Relaxed structures: R-3m LaCuO2(01-12) on F-43m ZnSe(100)

4 cells of LaCuO2(01-12) on 6 of ZnSe(100), with [2-1-10] along [01-1]; the film is strained by +4.2% and −1.1% in the plane and −1.1% along its normal. The learned potential PET-MAD placed the film on the substrate, for up to three pairs of terminations. DFT then relaxed up to 6 Å on each side of the interface, with the rest of the substrate held and the rest of the film rigid, and the same atoms of each slab alone.

The interface (24 Cu, 24 La, 48 O, 42 Se and 42 Zn atoms), relaxed in r2SCAN+rVV10:
180
Lattice="0 7.9828 0 -11.9743 -3.9914 0 0 0 50.4" pbc="T T F"
Zn -9.984 -1.989 7.347
Zn -5.993 2.002 7.347
Zn -2.001 5.994 7.347
Se -7.745 -1.995 7.466
Se -11.737 1.996 7.466
Se -8.229 1.996 7.471
Se -3.754 1.996 7.466
Se -0.247 1.997 7.471
Se -4.238 5.988 7.471
Zn -7.986 -0.001 8.933
Zn -3.996 0.002 8.934
Zn -0.004 -0.001 8.933
Zn -7.988 3.993 8.934
Zn -3.995 3.991 8.933
Zn -0.005 3.993 8.934
Se -9.983 -0.011 10.362
Se -5.991 0.011 10.362
Se -2.001 -0.011 10.362
Se -9.983 4.002 10.362
Se -5.992 3.98 10.362
Se -2 4.002 10.362
Zn -9.979 -1.996 11.774
Zn -5.987 -1.996 11.774
Zn -9.979 1.996 11.774
Zn -5.987 1.996 11.774
Zn -1.996 1.996 11.774
Zn -1.996 5.987 11.774
Se -7.983 -1.996 13.185
Se -7.983 1.996 13.185
Se -3.991 1.996 13.185
Se 0 1.996 13.185
Se -3.991 5.987 13.185
Se 0 5.987 13.185
Zn -7.983 0 14.596
Zn -3.991 0 14.596
Zn 0 0 14.596
Zn -7.983 3.991 14.596
Zn -3.991 3.991 14.596
Zn 0 3.991 14.596
Se -9.979 0 16.007
Se -5.987 0 16.007
Se -1.996 0 16.007
Se -9.979 3.991 16.007
Se -5.987 3.991 16.007
Se -1.996 3.991 16.007
Zn -9.979 -1.996 17.419
Zn -5.987 -1.996 17.419
Zn -9.979 1.996 17.419
Zn -5.987 1.996 17.419
Zn -1.996 1.996 17.419
Zn -1.996 5.987 17.419
Se -7.983 -1.996 18.83
Se -7.983 1.996 18.83
Se -3.991 1.996 18.83
Se 0 1.996 18.83
Se -3.991 5.987 18.83
Se 0 5.987 18.83
Zn -8 0 20.248
Zn -3.962 0 20.212
Zn -0.022 0 20.235
Zn -7.957 3.991 20.23
Zn -3.951 3.991 20.241
Zn -0.033 3.991 20.254
Se -10 0 21.646
Se -5.949 0 21.613
Se -2.015 0 21.648
Se -9.969 3.992 21.594
Se -5.958 3.991 21.65
Se -2.01 3.991 21.703
Zn -10.006 -2.032 23.02
Zn -10.006 2.032 23.02
Zn -5.891 1.969 23.038
Zn -5.891 6.013 23.037
Zn -2.038 1.961 23.107
Zn -2.038 6.021 23.106
Se -7.975 -1.832 24.392
Se -7.975 1.835 24.392
Se -11.973 -2.215 24.471
Se 0.001 6.208 24.47
Se -3.991 2.12 24.631
Se -3.991 5.863 24.63
Zn -7.196 3.993 24.914
Zn -11.849 0.001 25.176
Zn -4.803 0 25.335
O -6.33 3.994 26.665
O -6.141 0.002 26.829
O -0.244 3.993 27.111
Cu -4.605 3.994 27.296
La -1.543 1.948 27.441
La -1.543 6.039 27.441
La -7.439 -1.978 27.497
O -0.313 0.002 27.546
La -7.439 1.983 27.497
Cu -10.499 0.002 27.644
Cu -4.629 0.003 27.812
Cu -10.533 3.994 27.803
O -2.952 3.995 28.033
O -8.765 0.002 28.098
O -8.752 3.993 28.084
O -2.908 0.002 28.207
O -7.341 -1.985 29.847
O -7.341 1.99 29.847
O -1.369 2.082 29.793
O -1.369 5.906 29.793
Cu -11.657 -1.936 30.432
Cu -11.657 1.942 30.431
La -2.773 3.994 30.426
La -8.671 0.003 30.525
La -2.547 0.003 30.535
Cu -5.652 1.93 30.461
La -8.692 3.994 30.498
Cu -5.652 6.06 30.46
O -9.997 -1.987 31.125
O -3.992 1.946 31.128
O -9.997 1.992 31.125
O -3.992 6.043 31.128
O -8.571 0.011 32.917
O -2.584 0.011 32.917
O -8.571 4.003 32.917
O -2.584 4.003 32.917
La -9.877 -2.001 33.554
Cu -6.886 -0.006 33.551
Cu -0.899 -0.006 33.551
La -9.877 1.991 33.554
La -3.89 1.991 33.554
Cu -6.886 3.985 33.551
Cu -0.899 3.985 33.551
La -3.89 5.982 33.554
O -11.191 -0.02 34.19
O -5.204 -0.02 34.19
O -11.191 3.971 34.19
O -5.204 3.971 34.19
O -9.77 -1.985 35.972
O -9.77 2.007 35.972
O -3.783 2.007 35.972
O -3.783 5.998 35.972
Cu -8.086 -2.002 36.606
La -11.076 -0.005 36.609
La -5.089 -0.005 36.609
Cu -8.086 1.989 36.606
Cu -2.099 1.989 36.606
La -11.076 3.986 36.609
La -5.089 3.986 36.609
Cu -2.099 5.981 36.606
O -6.404 -2.016 37.245
O -6.404 1.976 37.245
O -0.416 1.976 37.245
O -0.416 5.967 37.245
O -11.006 -0.012 39.018
O -5.019 -0.012 39.018
O -11.006 3.979 39.018
O -5.019 3.979 39.018
La -6.306 -2.007 39.664
Cu -9.329 -0.008 39.657
Cu -3.341 -0.008 39.657
La -6.306 1.984 39.664
La -0.319 1.984 39.664
Cu -9.329 3.983 39.657
Cu -3.341 3.983 39.657
La -0.319 5.976 39.664
O -7.649 -0.011 40.307
O -1.662 -0.011 40.307
O -7.649 3.981 40.307
O -1.662 3.981 40.307
O -6.219 -2.006 42.038
O -6.219 1.985 42.038
O -0.232 1.985 42.038
O -0.232 5.977 42.038
Cu -10.479 -2.004 42.527
Cu -10.479 1.988 42.527
Cu -4.492 1.988 42.527
Cu -4.492 5.979 42.527
La -7.647 -0.011 42.63
La -1.66 -0.011 42.63
La -7.647 3.98 42.63
La -1.66 3.98 42.63
O -8.789 -2.012 43.085
O -8.789 1.98 43.085
O -2.801 1.98 43.085
O -2.801 5.971 43.085

The strained slab of R-3m LaCuO2(01-12) alone (24 Cu, 24 La and 48 O atoms), relaxed in r2SCAN+rVV10:
96
Lattice="0 7.9828 0 -11.9743 -3.9914 0 0 0 30.24" pbc="T T F"
O -6.258 0.002 7.078
O -0.271 0.002 7.077
O -6.258 3.995 7.078
O -0.271 3.993 7.075
La -7.401 -1.992 7.568
Cu -10.56 0.003 7.64
Cu -4.572 0.002 7.642
La -7.4 1.999 7.569
La -1.413 1.999 7.567
Cu -10.559 3.994 7.642
Cu -4.572 3.995 7.642
La -1.413 5.991 7.568
O -8.843 0.005 8.139
O -2.854 0.003 8.138
O -8.841 3.994 8.139
O -2.854 3.995 8.139
O -7.389 -1.991 9.888
O -7.389 1.999 9.889
O -1.402 1.999 9.888
O -1.402 5.991 9.889
Cu -11.7 -1.992 10.529
La -8.744 0.003 10.531
La -2.755 0.003 10.531
Cu -11.7 2.001 10.529
Cu -5.713 2 10.53
La -8.741 3.995 10.532
La -2.755 3.994 10.531
Cu -5.713 5.992 10.528
O -10.033 -1.992 11.176
O -10.033 2.001 11.177
O -4.045 2 11.176
O -4.046 5.991 11.176
O -8.636 0.012 12.959
O -2.649 0.012 12.959
O -8.636 4.003 12.959
O -2.649 4.003 12.959
La -9.942 -2 13.596
Cu -6.951 -0.005 13.593
Cu -0.964 -0.005 13.593
La -9.942 1.992 13.596
La -3.955 1.992 13.596
Cu -6.951 3.986 13.593
Cu -0.964 3.986 13.593
La -3.955 5.983 13.596
O -11.256 -0.019 14.233
O -5.269 -0.019 14.233
O -11.256 3.972 14.233
O -5.269 3.972 14.233
O -9.835 -1.984 16.014
O -9.835 2.008 16.014
O -3.848 2.008 16.014
O -3.848 5.999 16.014
Cu -8.15 -2.001 16.648
Cu -8.15 1.99 16.648
Cu -2.163 1.99 16.648
Cu -2.163 5.982 16.648
La -11.141 -0.004 16.651
La -5.154 -0.004 16.651
La -11.141 3.987 16.651
La -5.154 3.987 16.651
O -6.468 -2.015 17.287
O -6.468 1.977 17.287
O -0.481 1.976 17.287
O -0.481 5.968 17.287
O -11.071 -0.012 19.06
O -5.083 -0.011 19.06
O -11.071 3.98 19.06
O -5.083 3.98 19.06
La -6.371 -2.006 19.706
Cu -9.393 -0.008 19.7
Cu -3.406 -0.007 19.7
La -6.371 1.985 19.706
La -0.384 1.985 19.706
Cu -9.393 3.984 19.7
Cu -3.406 3.984 19.7
La -0.384 5.977 19.706
O -7.713 -0.01 20.35
O -1.726 -0.01 20.35
O -7.713 3.982 20.35
O -1.726 3.982 20.35
O -6.284 -2.005 22.08
O -6.284 1.986 22.08
O -0.296 1.986 22.08
O -0.296 5.978 22.08
Cu -10.544 -2.003 22.569
Cu -10.544 1.989 22.569
Cu -4.557 1.989 22.569
Cu -4.557 5.98 22.569
La -7.712 -0.01 22.672
La -1.725 -0.01 22.672
La -7.712 3.981 22.672
La -1.725 3.981 22.672
O -8.853 -2.011 23.127
O -8.853 1.981 23.127
O -2.866 1.981 23.127
O -2.866 5.972 23.127

The interface (24 Cu, 24 La, 48 O, 42 Se and 42 Zn atoms), relaxed in r2SCAN+rVV10:
180
Lattice="0 7.9828 0 -11.9743 -3.9914 0 0 0 51.84" pbc="T T F"
Se -7.993 1.993 6.679
Se -0.01 1.993 6.679
Se -4.001 5.985 6.679
Zn -3.992 -0.492 8.401
Zn -7.986 0.492 8.405
Zn -0.003 0.492 8.405
Zn -7.983 3.499 8.401
Zn -0.001 3.499 8.401
Zn -3.995 4.484 8.405
Se -9.984 0.002 9.725
Se -5.989 0.002 9.722
Se -2.001 0.002 9.725
Se -9.98 3.993 9.722
Se -5.992 3.994 9.725
Se -1.997 3.993 9.722
Zn -9.957 -1.994 11.152
Zn -6.007 -1.992 11.154
Zn -9.999 1.999 11.154
Zn -5.965 1.998 11.152
Zn -2.016 1.999 11.154
Zn -1.974 5.989 11.152
Se -7.983 -1.996 12.559
Se -7.983 1.996 12.559
Se -3.991 1.996 12.559
Se 0 1.996 12.559
Se -3.991 5.987 12.559
Se 0 5.987 12.559
Zn -7.983 0 13.97
Zn -3.991 0 13.97
Zn 0 0 13.97
Zn -7.983 3.991 13.97
Zn -3.991 3.991 13.97
Zn 0 3.991 13.97
Se -9.979 0 15.381
Se -5.987 0 15.381
Se -1.996 0 15.381
Se -9.979 3.991 15.381
Se -5.987 3.991 15.381
Se -1.996 3.991 15.381
Zn -9.979 -1.996 16.792
Zn -5.987 -1.996 16.792
Zn -9.979 1.996 16.792
Zn -5.987 1.996 16.792
Zn -1.996 1.996 16.792
Zn -1.996 5.987 16.792
Se -7.983 -1.996 18.203
Se -7.983 1.996 18.203
Se -3.991 1.996 18.203
Se 0 1.996 18.203
Se -3.991 5.987 18.203
Se 0 5.987 18.203
Zn -7.983 0 19.614
Zn -3.991 0 19.614
Zn 0 0 19.614
Zn -7.983 3.991 19.614
Zn -3.991 3.991 19.614
Zn 0 3.991 19.614
Se -9.971 0 21.032
Se -6.002 0 21.035
Se -1.991 -0.001 20.992
Se -5.999 3.991 21.019
Se -1.991 3.991 21.007
Se -9.968 3.991 21.065
Zn -6.029 2.017 22.438
Zn -1.987 1.975 22.391
Zn -6.029 5.965 22.438
Zn -1.986 6.006 22.392
Zn -9.943 -1.963 22.471
Zn -9.943 1.963 22.472
Se -3.988 1.986 23.781
Se -0.016 2.007 23.839
Se -3.988 5.994 23.781
Se -0.015 5.972 23.84
Se -7.968 -1.977 23.955
Se -7.968 1.977 23.956
Zn -3.487 3.989 25.047
Zn -4.402 -0.002 25.135
Zn -0.643 3.989 25.114
Zn -11.61 3.99 25.151
Zn -8.521 3.992 25.242
Zn -7.302 0 25.291
Se -10.129 3.996 26.909
Se -2.107 3.995 26.895
Se -5.752 0.001 27.01
O -8.156 0.01 29.061
O -2.166 0.01 29.078
O -8.129 4.001 29.181
La -9.302 -1.991 29.616
Cu -6.459 0.011 29.643
La -9.302 2.011 29.615
La -3.334 1.984 29.63
La -3.335 6.02 29.63
Cu -0.483 0.01 29.673
Cu -6.447 4.002 29.715
O -2.145 4.002 29.659
Cu -0.418 4.002 29.965
O -10.64 0.01 30.245
O -10.752 4.002 30.233
O -4.745 4.002 30.215
O -4.76 0.011 30.25
O -9.222 -2.005 31.954
O -9.223 2.025 31.953
O -3.249 1.965 31.959
O -3.249 6.039 31.958
Cu -7.547 -2.013 32.601
La -10.524 0.01 32.64
La -4.609 0.01 32.627
Cu -7.547 2.034 32.601
Cu -1.563 1.998 32.598
La -10.597 4.001 32.607
La -4.541 4.002 32.609
Cu -1.563 6.006 32.598
O -11.871 -1.971 33.263
O -11.871 1.99 33.263
O -5.884 2.031 33.265
O -5.884 5.972 33.265
O -10.444 0.018 35.048
O -4.457 0.019 35.048
O -10.444 4.01 35.048
O -4.457 4.01 35.048
La -11.75 -1.993 35.685
Cu -8.759 0.001 35.682
Cu -2.772 0.001 35.682
La -11.75 1.998 35.685
La -5.763 1.998 35.685
Cu -8.759 3.993 35.682
Cu -2.772 3.992 35.682
La -5.763 5.989 35.685
O -7.077 -0.013 36.321
O -1.09 -0.013 36.321
O -7.077 3.979 36.321
O -1.09 3.979 36.321
O -11.643 -1.977 38.103
O -11.643 2.014 38.103
O -5.656 2.014 38.103
O -5.656 6.006 38.103
Cu -9.959 -1.995 38.737
La -6.962 0.002 38.74
La -0.975 0.002 38.74
Cu -9.959 1.997 38.737
Cu -3.972 1.997 38.737
La -6.962 3.994 38.74
La -0.975 3.994 38.74
Cu -3.972 5.988 38.737
O -8.277 -2.008 39.376
O -8.277 1.983 39.376
O -2.289 1.983 39.376
O -2.289 5.974 39.376
O -6.892 -0.005 41.148
O -0.905 -0.005 41.148
O -6.892 3.986 41.148
O -0.905 3.986 41.148
La -8.179 -2 41.795
Cu -11.202 -0.001 41.788
Cu -5.214 -0.001 41.788
La -8.179 1.992 41.795
La -2.192 1.992 41.795
Cu -11.202 3.99 41.788
Cu -5.214 3.99 41.788
La -2.192 5.983 41.795
O -9.522 -0.003 42.438
O -3.535 -0.003 42.438
O -9.522 3.988 42.438
O -3.535 3.988 42.438
O -8.092 -1.999 44.169
O -8.092 1.993 44.169
O -2.105 1.993 44.169
O -2.105 5.984 44.169
Cu -6.365 -1.996 44.657
Cu -6.365 1.995 44.657
Cu -0.378 1.995 44.657
Cu -0.378 5.987 44.657
La -9.52 -0.004 44.761
La -3.533 -0.004 44.761
La -9.52 3.987 44.761
La -3.533 3.987 44.761
O -10.662 -2.004 45.216
O -10.662 1.987 45.216
O -4.675 1.987 45.216
O -4.675 5.979 45.216
